Relaxed surfaces of NdCuO3 (Pbcm)

Miller indices refer to the conventional cell with roughly a = 3.9 Å, b = 12.3 Å, c = 5.4 Å. A slab's termination, or an adsorbate's site, needn't be the most stable one. Unless it was free, the lattice is the bulk crystal's, which may come from another functional.

A (111) slab (16 Cu, 16 Nd and 48 O atoms), relaxed in r2SCAN:
80
Lattice="6.6699 0 0 2.3278 12.925 0 0 0 27.107" pbc="T T F"
O 7.054 4.389 7.882
O 4.133 6.345 7.916
O 5.267 12.901 8.049
Cu 5.532 5.289 8.105
O 6.281 1.917 8.454
O 7.414 8.352 8.492
Nd 1.881 6.236 8.702
O 4.362 10.572 8.707
Nd 3.06 12.662 8.826
Cu 0.982 2.987 8.934
Cu 5.926 11.466 8.943
Nd 4.063 1.699 9.185
O 2.655 3.859 9.244
Nd 5.086 8.373 9.214
O 7.417 12.434 9.354
O 6.133 6.135 9.511
O 1.625 1.617 9.944
O 2.832 8.036 9.915
Cu 8.097 9.18 9.944
O 6.522 10.136 10.137
O 4.824 3.523 10.819
Cu 3.212 4.443 10.945
O 1.807 5.592 10.976
O 2.983 12.132 11.073
O 3.994 1.188 11.496
O 5.153 7.673 11.506
O 2.044 9.787 11.628
Nd 6.18 5.419 11.763
Nd 7.319 11.856 11.766
Cu 3.644 10.696 11.948
Cu 5.372 2.229 12.049
Nd 1.691 1.05 12.267
Nd 2.817 7.48 12.286
O 6.963 3.139 12.417
O 3.823 5.236 12.467
O 5.032 11.734 12.469
O 5.994 0.835 13.004
O 7.197 7.291 12.95
Cu 5.811 8.456 12.994
O 4.206 9.39 13.155
O 2.464 2.753 13.952
Cu 0.859 3.687 14.113
O 7.346 11.308 14.103
O 6.142 4.852 14.157
O 1.638 0.409 14.638
O 2.847 6.907 14.64
O 6.377 9.004 14.69
Nd 3.853 4.663 14.821
Nd 4.979 11.093 14.84
Cu 7.968 9.914 15.058
Cu 3.026 1.447 15.159
Nd 6.021 0.287 15.341
Nd 7.16 6.724 15.344
O 4.626 2.356 15.479
O 1.517 4.47 15.601
O 2.676 10.955 15.611
O 3.687 0.011 16.034
O 4.863 6.551 16.131
Cu 3.458 7.7 16.162
O 1.846 8.62 16.288
O 6.818 2.007 16.97
Cu 5.243 2.963 17.163
O 3.838 4.107 17.192
O 5.045 10.526 17.163
O 7.207 6.008 17.596
O 8.251 12.634 17.753
Nd 1.583 3.77 17.893
O 4.015 8.284 17.863
Nd 2.607 10.444 17.922
Cu 0.744 0.677 18.164
Cu 5.688 9.156 18.173
Nd 5.937 12.406 18.281
O 2.308 1.571 18.4
Nd 4.789 5.907 18.405
O 5.926 3.791 18.615
O 7.059 10.226 18.653
Cu 7.808 6.854 19.002
O 3.731 12.167 19.058
O 2.537 5.798 19.191
O 6.286 7.754 19.225

A (101) slab (16 Cu, 16 Nd and 48 O atoms), relaxed in r2SCAN:
80
Lattice="6.6699 0 0 0 12.5279 0 0 0 28.1573" pbc="T T F"
O 6.376 1.067 7.759
O 2.979 11.555 7.864
Cu 1.101 2.049 8.182
O 2.612 2.976 8.169
Nd 4.144 0.973 8.553
Nd 0.774 11.388 8.693
O 2.071 9.432 9.047
Cu 3.631 10.373 9.085
O 5.131 11.408 9.249
O 1.737 5.228 9.332
O 1.679 0.924 9.396
O 5.067 7.28 9.417
Cu 3.145 4.098 9.538
O 4.827 3.177 9.65
Nd 6.175 5.278 10.109
Nd 2.754 7.368 10.094
Cu 5.756 8.429 10.627
O 4.185 9.398 10.587
O 3.765 5.193 10.833
O 4.016 1.052 10.9
O 0.488 7.315 10.856
O 0.683 11.529 10.996
Cu 5.398 2.205 11.161
O 0.328 3.141 11.264
Nd 5.001 11.459 11.734
Nd 1.715 1.084 11.766
O 6.387 9.428 12.112
Cu 1.328 10.373 12.217
O 6.015 1.091 12.452
O 6.135 5.217 12.491
O 2.81 7.33 12.475
O 2.72 11.507 12.48
Cu 0.858 4.1 12.771
O 2.457 3.137 12.922
Nd 3.83 5.211 13.2
Nd 0.483 7.355 13.293
Cu 3.477 8.459 13.724
O 1.88 9.406 13.699
O 4.859 7.318 13.946
O 1.481 5.244 14.019
O 5.032 11.508 14.138
O 1.654 1.054 14.212
Cu 3.036 2.195 14.433
O 4.633 3.142 14.458
Nd 6.03 1.091 14.864
Nd 2.683 11.475 14.957
O 4.057 9.401 15.236
Cu 5.655 10.364 15.386
O 3.703 1.066 15.682
O 3.793 5.243 15.677
O 0.498 7.355 15.705
O 0.378 11.481 15.667
Cu 5.185 4.109 15.941
O 0.126 3.164 16.045
Nd 1.512 5.195 16.423
Nd 4.798 7.348 16.391
O 6.185 9.405 16.893
Cu 1.116 8.469 16.997
O 5.83 5.265 17.162
O 6.025 1.051 17.301
O 2.498 7.316 17.257
O 2.748 11.457 17.324
Cu 0.757 2.165 17.53
O 2.329 3.134 17.57
Nd 0.339 11.542 18.048
Nd 3.759 1.104 18.063
O 1.686 9.441 18.508
Cu 3.368 10.362 18.62
O 1.446 1.016 18.74
O 4.834 7.188 18.761
O 4.776 11.492 18.825
O 1.382 5.145 18.909
O 4.442 3.168 19.11
Cu 2.883 4.109 19.073
Nd 5.739 5.125 19.464
Nd 2.37 7.237 19.605
Cu 5.413 8.313 19.975
O 3.901 9.24 19.989
O 3.534 5.291 20.293
O 0.138 7.331 20.398

A (100) slab (12 Cu, 12 Nd and 36 O atoms), relaxed in r2SCAN:
60
Lattice="5.3816 0 0 0 12.5279 0 0 0 25.4404" pbc="T T F"
O 2.789 7.207 7.84
O 5.283 7.207 7.84
O 0.098 11.585 7.84
O 2.592 11.585 7.84
Nd 1.345 0.965 7.968
Nd 4.036 5.298 7.968
O 0 3.132 8.114
O 2.691 3.132 8.114
Cu 4.036 8.388 8.384
Cu 1.345 10.404 8.384
Cu 4.036 2.229 9.067
Cu 1.345 4.035 9.067
O 0 9.396 9.231
O 2.691 9.396 9.231
Nd 1.345 7.381 9.704
Nd 4.036 11.411 9.704
O 2.776 1.151 9.792
O 5.297 1.151 9.792
O 0.085 5.113 9.792
O 2.606 5.113 9.792
O 2.776 7.282 11.689
O 5.297 7.282 11.689
O 0.085 11.51 11.689
O 2.606 11.51 11.689
Nd 1.345 1.081 11.77
Nd 4.036 5.183 11.77
O 0 3.132 12.29
O 2.691 3.132 12.29
Cu 4.036 8.424 12.292
Cu 1.345 10.368 12.292
Cu 4.036 2.16 13.149
Cu 1.345 4.104 13.149
O 0 9.396 13.15
O 2.691 9.396 13.15
Nd 1.345 7.345 13.67
Nd 4.036 11.447 13.67
O 2.776 1.018 13.752
O 5.297 1.018 13.752
O 0.085 5.246 13.752
O 2.606 5.246 13.752
O 2.776 7.415 15.649
O 5.297 7.415 15.649
O 0.085 11.377 15.649
O 2.606 11.377 15.649
Nd 1.345 1.117 15.737
Nd 4.036 5.147 15.737
O 0 3.132 16.21
O 2.691 3.132 16.21
Cu 4.036 8.493 16.373
Cu 1.345 10.299 16.373
Cu 4.036 2.124 17.057
Cu 1.345 4.14 17.057
O 0 9.396 17.327
O 2.691 9.396 17.327
Nd 1.345 7.229 17.473
Nd 4.036 11.562 17.473
O 2.789 0.943 17.601
O 5.283 0.943 17.601
O 0.098 5.321 17.601
O 2.592 5.321 17.601

A (010) slab (4 Cu, 4 Nd and 12 O atoms), relaxed in r2SCAN:
20
Lattice="3.9403 0 0 0 5.3816 0 0 0 25.9464" pbc="T T F"
O 2.969 2.724 7.733
O 2.969 5.348 7.733
Nd 1.029 1.345 7.947
Cu 3.571 4.036 8.802
O 0.51 2.692 9.838
O 0.51 5.38 9.838
Cu 3.577 1.345 10.806
O 2.942 0.086 11.928
O 2.942 2.605 11.928
Nd 1.02 4.036 11.904
Nd 2.92 1.345 14.043
O 0.999 2.777 14.018
O 0.999 5.295 14.018
Cu 0.364 4.036 15.141
O 3.431 0.001 16.108
O 3.431 2.69 16.108
Cu 0.369 1.345 17.145
Nd 2.912 4.036 17.999
O 0.971 0.033 18.213
O 0.971 2.658 18.213
